Relaxed structures from a DFT study of one Br atom on free-standing graphene with a single C vacancy

They can include metastable forms, forms that only their symmetry keeps from distorting, and reference structures, such as a clean host or a free molecule. Many lattices were held, and may come from another functional. Learned potentials proposed many of the starting structures, and made any amorphous part.

A sheet (71 C atoms, net moment 2 μB), relaxed in r2SCAN+rVV10:
71
Lattice="14.7365 0 0 -7.3683 12.7622 0 0 0 14" pbc="T T F"
C 4.915 0.017 7.001
C 7.361 0.002 7.001
C 2.461 0.055 7.001
C 0.153 1.282 7
C 4.948 1.433 7.001
C 7.387 1.421 7.001
C 9.838 1.407 7
C 12.304 1.377 7
C 2.531 1.461 7.001
C -1.135 1.985 7
C 1.278 2.104 7.001
C 6.168 2.139 7.001
C 8.618 2.127 7.001
C 11.085 2.104 7
C 3.732 2.155 7.001
C -1.177 3.456 7
C 1.249 3.528 7.001
C 8.619 3.549 7
C 11.077 3.527 7
C 3.715 3.568 7.001
C 6.166 3.56 7.001
C -2.419 4.204 7
C 0.017 4.216 7.001
C 2.473 4.249 7.001
C 4.937 4.273 7.001
C 7.391 4.268 7
C 9.849 4.253 7
C -2.445 5.644 7
C -0.002 5.646 7.001
C 2.456 5.662 7.001
C 4.924 5.687 7
C 7.383 5.689 7
C 9.835 5.678 7
C -3.679 6.385 7
C -1.228 6.364 7
C 1.219 6.362 7.001
C 3.682 6.374 7
C 6.151 6.4 7
C 8.607 6.403 7
C -3.703 7.823 7
C -1.244 7.79 7.001
C 1.208 7.782 7.001
C 3.665 7.786 7
C 6.137 7.817 7
C 8.593 7.83 7
C -2.472 8.517 7.001
C -0.02 8.497 7.001
C 2.432 8.49 7
C 4.889 8.493 7
C 7.365 8.548 7
C -4.937 8.566 7
C -2.479 9.937 7.001
C -0.025 9.918 7.001
C 2.42 9.906 7
C 4.864 9.899 6.999
C -4.963 10.015 7
C 7.345 9.967 6.999
C -1.249 10.638 7.001
C 1.2 10.623 7.001
C 3.643 10.612 7
C 6.086 10.613 6.999
C -3.709 10.669 7.001
C -6.217 10.787 7
C 1.207 12.044 7.001
C 3.637 12.025 7
C 6.001 11.972 6.999
C -3.689 12.08 7.001
C -1.236 12.058 7.001
C -6.181 12.254 7.001
C 4.866 12.726 6.999
C 2.432 12.75 7

A sheet (1 Br and 71 C atoms, net moment 1 μB), relaxed in r2SCAN+rVV10:
72
Lattice="14.7365 0 0 -7.3683 12.7622 0 0 0 14" pbc="T T F"
C 7.367 5.638 5.743
C 6.134 6.346 5.718
C 8.6 6.346 5.717
C 3.684 6.379 5.748
C 11.049 6.379 5.747
C -3.692 7.799 5.715
C -1.235 7.822 5.745
C 1.233 7.822 5.746
C 3.69 7.799 5.715
C 6.134 7.757 5.675
C 8.601 7.757 5.675
C -2.471 8.524 5.729
C -0.002 8.529 5.749
C 2.468 8.524 5.729
C 4.923 8.494 5.69
C 7.367 8.451 5.655
C 9.81 8.494 5.69
C 7.367 9.839 5.664
C -4.942 9.917 5.713
C 4.939 9.917 5.713
C 6.185 10.606 5.71
C 8.549 10.606 5.709
C 6.129 3.521 5.842
C 8.605 3.521 5.841
C 4.897 4.231 5.838
C 7.367 4.224 5.805
C 9.837 4.231 5.837
C 4.902 5.649 5.763
C 9.832 5.649 5.763
C -2.455 5.684 5.796
C -0.001 5.708 5.848
C 2.453 5.685 5.796
C -1.233 6.407 5.788
C 1.23 6.406 5.788
C -2.482 9.943 5.754
C -0.001 9.944 5.77
C 2.479 9.942 5.754
C -3.733 10.644 5.766
C -1.247 10.644 5.789
C 1.244 10.644 5.789
C 3.73 10.644 5.767
C -6.353 11.988 5.814
C 6.35 11.988 5.815
C -1.263 12.057 5.84
C 1.26 12.057 5.84
C 4.872 1.405 5.904
C 7.367 1.404 5.864
C 9.863 1.405 5.904
C 6.12 2.104 5.87
C 8.613 2.104 5.869
C 3.662 3.534 5.92
C 11.072 3.534 5.919
C -2.452 4.269 5.892
C 2.449 4.27 5.893
C -3.801 12.058 5.855
C 3.799 12.057 5.856
C -5.106 12.758 5.939
C -2.528 12.754 5.878
C -0.002 12.755 5.854
C 2.525 12.754 5.879
C 5.102 12.757 5.939
C 3.633 2.109 5.982
C 11.1 2.109 5.981
C -1.221 3.592 6.039
C 1.219 3.592 6.04
C -0.001 4.306 5.995
C 2.385 1.422 6.124
C 12.35 1.422 6.124
C -1.219 2.204 6.333
C 1.217 2.205 6.334
C -0.001 1.669 6.794
Br -0.001 0.564 8.345
